Relaxed structures: Pb(001) on LaOBr(001) (matlockite structure)

The metal film is strained to fit the substrate, and the learned potential PET-MAD placed it. DFT then relaxed the substrate's upper half and the film's two nearest planes, with the rest of the film rigid.

The interface (28 Br, 28 La, 28 O and 40 Pb atoms), relaxed in r2SCAN+rVV10:
124
Lattice="4.1434 8.2869 0 -12.4303 4.1434 0 0 0 35.2844" pbc="T T F"
Br -10.36 4.141 5.5
Br -6.217 4.141 5.5
Br -2.073 4.141 5.5
Br 2.07 4.141 5.5
Br -6.217 8.285 5.5
Br -2.073 8.285 5.5
Br 2.07 8.285 5.5
La -4.145 2.07 7.087
La -0.002 2.07 7.087
La -8.289 6.213 7.087
La -4.145 6.213 7.087
La -0.002 6.213 7.087
La -8.289 10.357 7.087
La -4.145 10.357 7.087
O -2.074 2.07 8.278
O -8.289 4.142 8.278
O -4.146 4.142 8.278
O -0.002 4.142 8.278
O -10.361 6.213 8.278
O -6.217 6.213 8.278
O -2.074 6.213 8.278
O 2.07 6.213 8.278
O -8.289 8.285 8.278
O -4.146 8.285 8.278
O -0.002 8.285 8.278
O 4.141 8.285 8.278
O -6.217 10.357 8.278
O -2.074 10.357 8.278
La -10.36 4.142 9.472
La -6.217 4.142 9.472
La -2.073 4.142 9.472
La 2.07 4.142 9.472
La -6.217 8.285 9.472
La -2.073 8.285 9.472
La 2.07 8.285 9.472
Br -4.143 2.072 10.97
Br 0 2.072 10.97
Br -8.287 6.215 10.97
Br -4.143 6.215 10.97
Br 0 6.215 10.97
Br -8.287 10.359 10.97
Br -4.143 10.359 10.97
Br -10.359 4.143 13.038
Br -6.215 4.144 13.038
Br -2.072 4.144 13.038
Br 2.072 4.144 13.039
Br -6.215 8.286 13.039
Br -2.072 8.286 13.038
Br 2.071 8.287 13.038
La -4.144 2.072 14.537
La -0.001 2.073 14.537
La -8.286 6.214 14.54
La -4.143 6.215 14.54
La -0.001 6.216 14.54
La -8.287 10.358 14.539
La -4.143 10.358 14.537
O -0.001 0.001 15.733
O -6.215 2.072 15.735
O -2.073 2.073 15.733
O -8.287 4.141 15.733
O -4.144 4.143 15.734
O -0.001 4.144 15.735
O -10.36 6.215 15.732
O -6.216 6.214 15.736
O -2.073 6.216 15.737
O 2.071 6.216 15.734
O -8.287 8.286 15.735
O -4.144 8.287 15.735
O -0.001 8.29 15.733
O -6.214 10.357 15.733
La -10.358 4.142 16.922
La -6.215 4.14 16.928
La -2.074 4.143 16.926
La 2.071 4.143 16.922
La -6.213 8.286 16.926
La -2.072 8.289 16.928
La 2.07 8.29 16.924
Br -4.143 2.079 18.512
Br -0.008 2.079 18.5
Br -8.3 6.202 18.492
Br -4.148 6.21 18.503
Br 0.006 6.232 18.494
Br -4.137 10.349 18.509
Br -8.275 10.359 18.491
Pb -2.026 1.094 22.11
Pb -6.575 3.623 22.083
Pb -3.248 4.419 22.082
Pb 0.053 5.225 22.135
Pb -11.116 6.093 22.149
Pb -7.817 6.954 22.145
Pb -4.531 7.779 22.098
Pb -1.219 8.563 22.078
Pb -5.779 11.081 22.148
Pb -9.097 10.225 22.162
Pb -4.315 2.358 24.381
Pb -1.008 3.174 24.443
Pb -8.844 4.849 24.447
Pb -5.531 5.674 24.413
Pb -2.245 6.504 24.412
Pb 1.054 7.34 24.441
Pb -3.467 9.831 24.407
Pb -10.113 8.159 24.499
Pb -6.783 9 24.48
Pb -8.044 12.314 24.46
Pb -2.028 1.118 27.181
Pb -6.585 3.604 27.181
Pb -3.271 4.433 27.181
Pb 0.044 5.262 27.181
Pb -11.143 6.09 27.181
Pb -7.828 6.919 27.181
Pb -4.514 7.748 27.181
Pb -1.199 8.576 27.181
Pb -9.071 10.234 27.181
Pb -5.757 11.062 27.181
Pb -4.306 2.361 29.658
Pb -0.992 3.19 29.658
Pb -8.864 4.847 29.658
Pb -5.55 5.676 29.658
Pb -2.235 6.505 29.658
Pb 1.08 7.333 29.658
Pb -10.107 8.162 29.658
Pb -6.793 8.991 29.658
Pb -3.478 9.819 29.658
Pb -8.036 12.305 29.658

The strained film alone (40 Pb atoms), relaxed in r2SCAN+rVV10:
40
Lattice="4.1434 8.2869 0 -12.4303 4.1434 0 0 0 35.2844" pbc="T T F"
Pb -2.026 1.094 22.11
Pb -6.575 3.623 22.083
Pb -3.248 4.419 22.082
Pb 0.053 5.225 22.135
Pb -11.116 6.093 22.149
Pb -7.817 6.954 22.145
Pb -4.531 7.779 22.098
Pb -1.219 8.563 22.078
Pb -5.779 11.081 22.148
Pb -9.097 10.225 22.162
Pb -4.315 2.358 24.381
Pb -1.008 3.174 24.443
Pb -8.844 4.849 24.447
Pb -5.531 5.674 24.413
Pb -2.245 6.504 24.412
Pb 1.054 7.34 24.441
Pb -3.467 9.831 24.407
Pb -10.113 8.159 24.499
Pb -6.783 9 24.48
Pb -8.044 12.314 24.46
Pb -2.028 1.118 27.181
Pb -6.585 3.604 27.181
Pb -3.271 4.433 27.181
Pb 0.044 5.262 27.181
Pb -11.143 6.09 27.181
Pb -7.828 6.919 27.181
Pb -4.514 7.748 27.181
Pb -1.199 8.576 27.181
Pb -9.071 10.234 27.181
Pb -5.757 11.062 27.181
Pb -4.306 2.361 29.658
Pb -0.992 3.19 29.658
Pb -8.864 4.847 29.658
Pb -5.55 5.676 29.658
Pb -2.235 6.505 29.658
Pb 1.08 7.333 29.658
Pb -10.107 8.162 29.658
Pb -6.793 8.991 29.658
Pb -3.478 9.819 29.658
Pb -8.036 12.305 29.658

The substrate's slab alone (28 Br, 28 La and 28 O atoms), relaxed in r2SCAN+rVV10:
84
Lattice="4.1434 8.2869 0 -12.4303 4.1434 0 0 0 35.2844" pbc="T T F"
Br -10.36 4.141 5.5
Br -6.217 4.141 5.5
Br -2.073 4.141 5.5
Br 2.07 4.141 5.5
Br -6.217 8.285 5.5
Br -2.073 8.285 5.5
Br 2.07 8.285 5.5
La -4.145 2.07 7.087
La -0.002 2.07 7.087
La -8.289 6.213 7.087
La -4.145 6.213 7.087
La -0.002 6.213 7.087
La -8.289 10.357 7.087
La -4.145 10.357 7.087
O -2.074 2.07 8.278
O -8.289 4.142 8.278
O -4.146 4.142 8.278
O -0.002 4.142 8.278
O -10.361 6.213 8.278
O -6.217 6.213 8.278
O -2.074 6.213 8.278
O 2.07 6.213 8.278
O -8.289 8.285 8.278
O -4.146 8.285 8.278
O -0.002 8.285 8.278
O 4.141 8.285 8.278
O -6.217 10.357 8.278
O -2.074 10.357 8.278
La -10.36 4.142 9.472
La -6.217 4.142 9.472
La -2.073 4.142 9.472
La 2.07 4.142 9.472
La -6.217 8.285 9.472
La -2.073 8.285 9.472
La 2.07 8.285 9.472
Br -4.143 2.072 10.97
Br 0 2.072 10.97
Br -8.287 6.215 10.97
Br -4.143 6.215 10.97
Br 0 6.215 10.97
Br -8.287 10.359 10.97
Br -4.143 10.359 10.97
Br -10.359 4.143 13.006
Br -6.215 4.143 13.006
Br -2.072 4.143 13.006
Br 2.072 4.143 13.006
Br -6.215 8.287 13.006
Br -2.072 8.287 13.006
Br 2.072 8.287 13.006
La -4.145 2.07 14.503
La -0.002 2.07 14.503
La -8.289 6.213 14.503
La -4.145 6.213 14.503
La -0.002 6.213 14.503
La -8.289 10.357 14.503
La -4.145 10.357 14.503
O -2.074 2.07 15.696
O -8.289 4.141 15.696
O -4.146 4.141 15.696
O -0.002 4.141 15.696
O -10.361 6.213 15.696
O -6.218 6.213 15.696
O -2.074 6.213 15.696
O 2.069 6.213 15.696
O -8.289 8.285 15.696
O -4.146 8.285 15.696
O -0.002 8.285 15.696
O 4.141 8.285 15.696
O -6.218 10.357 15.696
O -2.074 10.357 15.696
La -10.361 4.141 16.887
La -6.218 4.141 16.887
La -2.074 4.141 16.887
La 2.069 4.141 16.887
La -6.218 8.285 16.887
La -2.074 8.285 16.887
La 2.069 8.285 16.887
Br -4.146 2.07 18.474
Br -0.002 2.07 18.474
Br -8.289 6.213 18.474
Br -4.146 6.213 18.474
Br -0.002 6.213 18.474
Br -8.289 10.356 18.474
Br -4.146 10.356 18.474

The strained film alone (40 Pb atoms), relaxed in r2SCAN+rVV10:
40
Lattice="4.1434 8.2869 0 -12.4303 4.1434 0 0 0 35.2844" pbc="T T F"
Pb -2.052 1.136 20.501
Pb -6.61 3.622 20.501
Pb -3.295 4.451 20.501
Pb 0.02 5.28 20.501
Pb -11.168 6.108 20.501
Pb -7.853 6.937 20.501
Pb -4.538 7.766 20.501
Pb -1.223 8.594 20.501
Pb -9.096 10.252 20.501
Pb -5.781 11.08 20.501
Pb -4.335 2.38 22.83
Pb -1.02 3.209 22.83
Pb -8.893 4.866 22.83
Pb -5.578 5.695 22.83
Pb -2.263 6.524 22.83
Pb 1.051 7.352 22.83
Pb -10.136 8.181 22.83
Pb -6.821 9.01 22.83
Pb -3.507 9.838 22.83
Pb -8.064 12.324 22.83
Pb -2.052 1.141 25.579
Pb -6.61 3.627 25.579
Pb -3.295 4.455 25.579
Pb 0.019 5.284 25.579
Pb -11.168 6.113 25.579
Pb -7.853 6.941 25.579
Pb -4.538 7.77 25.579
Pb -1.224 8.599 25.579
Pb -9.096 10.256 25.579
Pb -5.781 11.085 25.579
Pb -4.331 2.384 28.056
Pb -1.016 3.212 28.056
Pb -8.889 4.87 28.056
Pb -5.574 5.698 28.056
Pb -2.259 6.527 28.056
Pb 1.055 7.356 28.056
Pb -10.132 8.184 28.056
Pb -6.817 9.013 28.056
Pb -3.502 9.842 28.056
Pb -8.06 12.328 28.056
